Relaxed point defects in CdBeSe2 (Pna21)

Each is one defect in a periodic cell, named by the atoms that it adds and removes. Nearby atoms may have rearranged, and its site needn't be the most stable one. Unless it was free, the lattice is the bulk crystal's, which may come from another functional.

Ti in place of one Be atom (Be15Cd16Se32Ti, charge +2), relaxed in HSE06:
64
Lattice="-6.7872 -8.0318 6.525 6.7872 -8.0318 6.525 -6.7872 8.0318 6.525" pbc="T T T"
Cd -0.603 -0.996 3.269
Se -2.668 2.802 3.892
Se 0.347 -3.235 4.3
Se -3.036 -0.772 4.297
Cd -6.14 -7.193 6.453
Cd 0.632 -7.046 6.525
Cd -2.673 -5.124 6.501
Cd 3.877 -5.014 6.47
Be 0.487 -3.002 6.525
Be -2.813 -0.928 6.506
Cd -6.092 1.118 6.509
Cd -2.801 3.056 6.528
Be -6.313 5.029 6.534
Ti -6.287 -3 6.554
Se -0.716 -1.214 7.147
Se -3.99 -2.8 7.201
Se -3.765 -7.254 7.566
Se 3.051 -7.251 7.564
Se -7.193 -4.927 7.606
Se -0.316 -4.798 7.569
Se -3.72 0.785 7.56
Se -7.16 3.251 7.572
Cd 2.905 -11.039 9.727
Cd -0.677 -8.891 9.722
Cd -4.037 -11.059 9.764
Be -3.887 -7.014 9.804
Be 2.915 -7.011 9.796
Be -0.476 -5.02 9.802
Cd -0.614 -1.002 9.783
Be -3.876 1.015 9.792
Be -7.27 3.008 9.805
Be -7.301 -5.073 9.919
Cd -3.969 -3.048 9.945
Cd -7.404 -0.947 9.94
Se -6.039 -6.828 10.412
Se 0.761 -6.801 10.411
Se -2.631 -5.258 10.401
Se -6.027 1.239 10.408
Se -9.438 2.795 10.404
Se -2.653 2.806 10.386
Se 0.344 -11.25 10.702
Se -3.062 -8.824 10.818
Se -6.442 -3.238 10.823
Se 0.343 -3.232 10.827
Se -9.864 -0.774 10.821
Se -3.031 -0.762 10.822
Be -3.029 -9.013 13.035
Cd -6.182 -7.039 13.044
Cd -2.779 -5.006 13.037
Be -6.313 -2.999 13.071
Be -9.718 -1.019 13.057
Be -2.913 -1.01 13.053
Se -4.151 -2.795 13.645
Se -7.548 -1.212 13.644
Se -4.146 -10.819 13.681
Se -0.804 -9.127 13.718
Se -10.947 -2.79 13.663
Se -0.772 -1.245 13.686
Se -3.766 -7.227 14.08
Se -7.155 -4.804 14.058
Be -7.319 -5.112 16.249
Cd -4.026 -11.057 16.324
Be -3.889 -7.011 16.312
Se -6.048 -6.81 16.91

Ti in place of one Be atom (Be15Cd16Se32Ti, charge +1, atomic moments summing to 0.9 μB), relaxed in HSE06:
64
Lattice="-6.7872 -8.0318 6.525 6.7872 -8.0318 6.525 -6.7872 8.0318 6.525" pbc="T T T"
Cd -0.605 -0.994 3.267
Se -2.677 2.797 3.906
Se 0.345 -3.236 4.303
Se -3.031 -0.782 4.307
Cd -6.169 -7.135 6.485
Cd 0.639 -7.054 6.521
Cd -2.661 -5.119 6.503
Cd 3.93 -5.017 6.492
Be 0.5 -3.003 6.533
Be -2.808 -0.97 6.532
Cd -6.131 1.076 6.52
Cd -2.824 3.037 6.535
Be -6.31 5.032 6.535
Ti -6.261 -2.965 6.569
Se -3.885 -2.838 7.21
Se -0.693 -1.205 7.152
Se -3.764 -7.258 7.559
Se 3.047 -7.259 7.571
Se -7.215 -4.952 7.644
Se -0.291 -4.807 7.572
Se -3.736 0.765 7.563
Se -7.151 3.252 7.567
Cd 2.866 -11.044 9.734
Cd -0.66 -8.929 9.723
Cd -4.03 -11.057 9.779
Be -3.887 -7.017 9.798
Be 2.912 -7.02 9.807
Be -0.472 -5.027 9.803
Cd -0.608 -0.987 9.79
Be -3.875 1.016 9.796
Be -7.269 3.004 9.801
Be -7.309 -5.081 9.879
Cd -3.969 -3.045 9.904
Cd -7.418 -0.952 9.892
Se -6.039 -6.83 10.417
Se 0.756 -6.809 10.415
Se -2.629 -5.259 10.408
Se -6.028 1.232 10.408
Se -9.431 2.792 10.398
Se -2.651 2.806 10.39
Se 0.346 -11.239 10.638
Se -3.061 -8.814 10.815
Se -6.443 -3.238 10.802
Se 0.343 -3.23 10.826
Se -9.87 -0.776 10.818
Se -3.03 -0.766 10.827
Be -3.019 -8.988 13.049
Cd -6.197 -7.022 13.039
Cd -2.777 -5.006 13.042
Be -6.316 -2.996 13.051
Be -9.72 -1.018 13.053
Be -2.912 -1.014 13.058
Se -4.15 -2.798 13.637
Se -7.552 -1.209 13.631
Se -4.137 -10.819 13.671
Se -0.872 -9.075 13.725
Se -10.947 -2.791 13.671
Se -0.766 -1.242 13.682
Se -7.176 -4.794 14.041
Se -3.801 -7.206 14.084
Cd -4.024 -11.062 16.312
Be -3.899 -7.006 16.316
Be -7.303 -5.063 16.25
Se -6.053 -6.795 16.923

Ti in place of one Be atom (Be15Cd16Se32Ti, atomic moments summing to 1.7 μB), relaxed in HSE06:
64
Lattice="-6.7872 -8.0318 6.525 6.7872 -8.0318 6.525 -6.7872 8.0318 6.525" pbc="T T T"
Cd -0.612 -0.991 3.264
Se -2.69 2.789 3.915
Se 0.347 -3.232 4.308
Se -3.032 -0.793 4.311
Cd -6.172 -7.122 6.503
Cd 0.63 -7.055 6.523
Cd -2.675 -5.064 6.519
Cd 3.949 -5.026 6.503
Be 0.514 -2.995 6.542
Cd -6.157 1.045 6.524
Cd -2.852 3.031 6.538
Be -6.312 5.031 6.54
Ti -6.269 -2.979 6.573
Be -2.791 -0.991 6.55
Se -3.831 -2.809 7.24
Se -0.664 -1.19 7.156
Se 3.03 -7.276 7.573
Se -3.746 -7.245 7.556
Se -0.278 -4.804 7.577
Se -3.74 0.761 7.562
Se -7.136 3.254 7.574
Se -7.257 -5.029 7.653
Cd 2.832 -11.059 9.734
Cd -0.65 -8.97 9.724
Cd -4.021 -11.051 9.796
Be -3.876 -7.02 9.796
Be 2.906 -7.033 9.81
Be -0.468 -5.036 9.806
Cd -0.602 -0.979 9.794
Be -3.874 1.02 9.795
Be -7.264 3.001 9.808
Be -7.322 -5.102 9.857
Cd -3.962 -3.037 9.867
Cd -7.437 -0.951 9.863
Se -6.031 -6.836 10.417
Se 0.751 -6.821 10.412
Se -2.624 -5.26 10.417
Se -6.025 1.23 10.416
Se -9.423 2.791 10.406
Se -2.653 2.807 10.387
Se 0.348 -11.253 10.567
Se -3.053 -8.807 10.823
Se -6.444 -3.244 10.777
Se 0.347 -3.232 10.827
Se -9.885 -0.777 10.827
Se -3.026 -0.759 10.832
Cd -6.194 -7.01 13.029
Cd -2.762 -5.005 13.05
Be -6.318 -3.001 13.022
Be -2.994 -8.957 13.073
Be -9.72 -1.01 13.055
Be -2.913 -1.019 13.059
Se -4.148 -2.806 13.621
Se -7.554 -1.211 13.615
Se -4.125 -10.809 13.665
Se -10.951 -2.781 13.682
Se -0.765 -1.25 13.679
Se -0.894 -9.019 13.758
Se -7.194 -4.795 14.009
Se -3.818 -7.183 14.095
Be -7.3 -5.04 16.222
Cd -4.019 -11.064 16.302
Be -3.906 -6.999 16.327
Se -6.058 -6.787 16.926

Ti in place of one Be atom (Be15Cd16Se32Ti, charge -2), relaxed in HSE06:
64
Lattice="-6.7872 -8.0318 6.525 6.7872 -8.0318 6.525 -6.7872 8.0318 6.525" pbc="T T T"
Cd -0.615 -0.943 3.118
Se -2.737 2.775 4.044
Se 0.298 -3.216 4.282
Se -3.038 -0.793 4.255
Cd -5.635 -6.24 6.116
Cd -2.892 -4.992 6.542
Be 0.405 -3.003 6.53
Be -2.929 -0.978 6.493
Cd -6.274 0.942 6.499
Be -6.375 5.087 6.549
Cd 0.703 -7.029 6.563
Cd -2.88 3.042 6.647
Ti -6.493 -3.653 6.764
Se -4.097 -2.719 7.203
Se -0.821 -1.252 7.16
Se 3.113 -7.104 7.518
Se -0.411 -4.817 7.537
Se -3.836 0.757 7.525
Se -3.673 -7.325 7.641
Se -7.125 3.239 7.563
Se -7.394 -5.433 8.036
Be 2.89 -7.035 9.736
Cd -4.063 -11.074 9.777
Cd 2.776 -11.083 9.766
Cd -0.617 -9.11 9.762
Be -3.888 -7.069 9.848
Be -0.507 -5.074 9.774
Cd -3.992 -3.042 9.825
Cd -0.692 -1.099 9.816
Cd -7.454 -0.972 9.764
Be -3.931 0.985 9.763
Be -7.288 2.995 9.799
Be -7.309 -5.129 10.143
Se -2.681 2.764 10.225
Se 0.713 -6.865 10.375
Se -2.656 -5.261 10.424
Se -6.069 1.21 10.416
Se -9.44 2.775 10.411
Se -6.006 -6.906 10.608
Se 0.355 -11.366 10.698
Se -3.036 -8.865 10.842
Se 0.336 -3.295 10.826
Se -6.435 -3.213 10.835
Se -9.868 -0.791 10.827
Se -3.09 -0.772 10.842
Cd -2.365 -12.336 12.716
Cd -2.758 -4.903 13.049
Be -6.281 -2.963 13.043
Be -2.972 -9.007 13.087
Be -9.684 -1.027 13.081
Be -2.867 -0.921 13.123
Cd -6.163 -7.13 13.218
Se -7.518 -1.206 13.635
Se -0.691 -1.11 13.566
Se -4.275 -10.723 13.715
Se -0.846 -9.279 13.664
Se -10.976 -2.76 13.674
Se -4.128 -2.74 13.66
Se -7.155 -4.784 13.961
Se -3.681 -7.162 14.057
Be -7.29 -5.066 16.146
Cd -4.011 -11.096 16.32
Be -3.887 -7.028 16.266
Se -6.09 -6.915 16.655

Ti in place of one Be atom (Be15Cd16Se32Ti, charge -4, atomic moments summing to 1.6 μB), relaxed in HSE06:
64
Lattice="-6.7872 -8.0318 6.525 6.7872 -8.0318 6.525 -6.7872 8.0318 6.525" pbc="T T T"
Cd -0.627 -0.851 3.097
Se -2.713 2.831 3.909
Se 0.245 -3.11 4.251
Se -3.037 -0.707 4.287
Cd -5.47 -6.472 6.242
Cd -3.333 -4.806 6.381
Be 0.146 -3.041 6.523
Cd -2.806 3.111 6.504
Be -6.357 5.106 6.508
Cd 0.514 -6.921 6.604
Cd 4.042 -4.786 6.559
Ti -6.151 -3.668 6.648
Be -2.882 -0.754 6.573
Cd -6.42 0.601 7.002
Se 2.195 -2.868 7.153
Se -0.797 -1.128 7.151
Se -4.061 -2.359 7.376
Se -0.765 -4.801 7.515
Se -7.018 3.3 7.517
Se 2.949 -7.201 7.574
Se -3.722 0.98 7.6
Se -3.526 -7.478 7.759
Se -7.377 -5.646 7.83
Cd -7.373 -0.693 9.263
Cd 2.914 -11.035 9.708
Be -7.204 3.083 9.731
Cd -4.077 -11.072 9.774
Cd -0.595 -9.006 9.786
Be 2.796 -6.99 9.806
Be -0.567 -5.056 9.778
Cd -0.659 -1.02 9.805
Be -3.835 1.15 9.839
Be -3.871 -7.125 9.873
Be -7.28 -5.107 9.921
Cd -4.011 -2.988 9.913
Se -9.343 2.797 10.272
Se -2.549 2.889 10.411
Se 0.664 -6.804 10.545
Se -2.694 -5.253 10.47
Se -5.93 1.424 10.544
Se 0.481 -11.275 10.604
Se -5.987 -6.845 10.574
Se -6.509 -3.145 10.715
Se 0.352 -3.246 10.783
Se -9.702 -0.761 10.815
Se -3.031 -8.904 10.873
Se -3.045 -0.681 10.86
Be -6.231 -2.993 12.945
Be -3.138 -9.301 13.045
Cd -2.639 -5.017 13.108
Be -9.602 -1.086 13.114
Be -2.853 -0.931 13.088
Cd -6.033 -7.086 13.183
Se -0.675 -1.09 13.549
Se -4.064 -2.788 13.583
Se -7.441 -1.261 13.649
Se -1.438 -10.387 13.725
Se -10.942 -2.776 13.652
Se -7.101 -4.786 13.948
Se -3.57 -7.34 14.056
Be -7.187 -4.992 16.168
Cd -3.967 -10.969 16.259
Be -3.798 -7.039 16.266
Se -6.012 -6.859 16.715

Ti in place of one Be atom (Be15Cd16Se32Ti, charge -3, atomic moments summing to 0.9 μB), relaxed in HSE06:
64
Lattice="-6.7872 -8.0318 6.525 6.7872 -8.0318 6.525 -6.7872 8.0318 6.525" pbc="T T T"
Cd -0.587 -0.965 3.06
Se -2.785 2.762 3.946
Se -2.98 -0.748 4.214
Se 0.315 -3.209 4.273
Cd -5.569 -6.104 6.317
Be -2.674 -0.669 6.424
Cd 0.482 -6.996 6.522
Cd 3.862 -5.086 6.481
Cd -3.11 -4.819 6.509
Be 0.441 -2.967 6.531
Cd -6.169 0.971 6.52
Cd -2.776 3.137 6.546
Be -6.379 5.093 6.497
Ti -5.723 -3.264 6.825
Se -0.581 -1.06 7.109
Se -3.575 -2.292 7.419
Se 2.913 -7.309 7.533
Se -0.513 -4.758 7.512
Se -3.721 0.946 7.545
Se -7.084 3.25 7.538
Se -3.627 -7.434 7.687
Se -7.498 -4.912 7.761
Cd -4.598 -4.182 9.237
Cd -4.036 -11.125 9.774
Cd 2.813 -11.098 9.811
Cd -0.613 -9.1 9.807
Be -3.801 -7.167 9.843
Be 2.855 -7.048 9.757
Be -0.518 -5.061 9.759
Cd -7.349 -1.027 9.806
Cd -0.814 -1.022 9.792
Be -3.837 0.979 9.839
Be -7.258 2.999 9.767
Be -7.429 -5.08 9.918
Se 0.718 -6.856 10.386
Se -6.021 -6.849 10.419
Se -6.032 1.232 10.398
Se -9.379 2.768 10.366
Se -2.616 2.782 10.392
Se -2.58 -5.403 10.518
Se 0.384 -11.339 10.783
Se 0.306 -3.249 10.778
Se -3.202 -0.881 10.784
Se -9.809 -0.794 10.847
Se -3.03 -8.955 10.891
Se -6.58 -3.271 10.941
Cd -5.99 -6.973 13.033
Be -2.881 -1.001 12.977
Be -2.865 -9.101 13.11
Cd -2.737 -4.959 13.096
Be -6.284 -3.02 13.101
Be -9.681 -1.082 13.111
Se -0.719 -1.111 13.522
Se -4.181 -10.851 13.69
Se -0.705 -9.262 13.704
Se -10.979 -2.791 13.668
Se -4.122 -2.801 13.684
Se -7.514 -1.257 13.689
Se -3.625 -7.26 14.102
Se -7.123 -4.826 14.07
Cd -4.036 -11.043 16.33
Be -3.876 -7.034 16.323
Be -7.201 -5.09 16.275
Se -6.056 -6.905 16.86

Ti in place of one Be atom (Be15Cd16Se32Ti, charge -1, atomic moments summing to 1 μB), relaxed in HSE06:
64
Lattice="-6.7872 -8.0318 6.525 6.7872 -8.0318 6.525 -6.7872 8.0318 6.525" pbc="T T T"
Cd -0.624 -0.98 3.114
Se -2.738 2.765 3.956
Se 0.298 -3.223 4.278
Se -3.026 -0.789 4.297
Cd -5.615 -6.12 6.3
Cd 0.523 -7.031 6.529
Cd 3.803 -5.065 6.474
Cd -3.002 -5 6.497
Be 0.42 -3.003 6.522
Be -2.769 -0.843 6.536
Cd -6.22 0.956 6.519
Be -6.388 5.076 6.534
Ti -6.009 -3.286 6.594
Cd -2.855 3.066 6.561
Se -0.672 -1.15 7.155
Se -3.786 -2.584 7.38
Se -0.479 -4.797 7.521
Se -7.122 3.226 7.547
Se 2.944 -7.306 7.573
Se -3.777 0.835 7.559
Se -3.688 -7.406 7.656
Se -7.508 -4.925 7.767
Cd -0.671 -9.008 9.722
Cd -4.06 -11.084 9.78
Cd 2.853 -11.095 9.765
Be -3.894 -7.09 9.82
Be 2.862 -7.05 9.808
Be -0.525 -5.049 9.765
Cd -7.447 -0.992 9.793
Cd -0.644 -1.015 9.822
Be -3.893 1.019 9.799
Be -7.269 2.988 9.775
Be -7.363 -5.111 9.929
Cd -3.976 -3.07 9.984
Se -6.051 -6.852 10.423
Se 0.702 -6.837 10.399
Se -2.657 -5.301 10.442
Se -6.05 1.207 10.406
Se -9.405 2.756 10.369
Se -2.644 2.795 10.38
Se 0.355 -11.271 10.613
Se -3.06 -8.875 10.849
Se -6.466 -3.256 10.823
Se 0.311 -3.267 10.808
Se -9.875 -0.807 10.823
Se -3.06 -0.759 10.852
Cd -6.122 -7.024 13.034
Be -2.944 -9.07 13.072
Cd -2.756 -5.014 13.078
Be -6.302 -3.014 13.05
Be -9.727 -1.082 13.072
Be -2.861 -1.028 13.09
Se -4.137 -2.82 13.649
Se -7.553 -1.255 13.621
Se -0.714 -1.122 13.571
Se -4.214 -10.842 13.67
Se -0.808 -9.258 13.685
Se -10.993 -2.808 13.672
Se -7.175 -4.816 14.005
Se -3.729 -7.259 14.071
Be -7.25 -5.081 16.208
Cd -4.044 -11.086 16.306
Be -3.898 -7.031 16.289
Se -6.059 -6.849 16.842
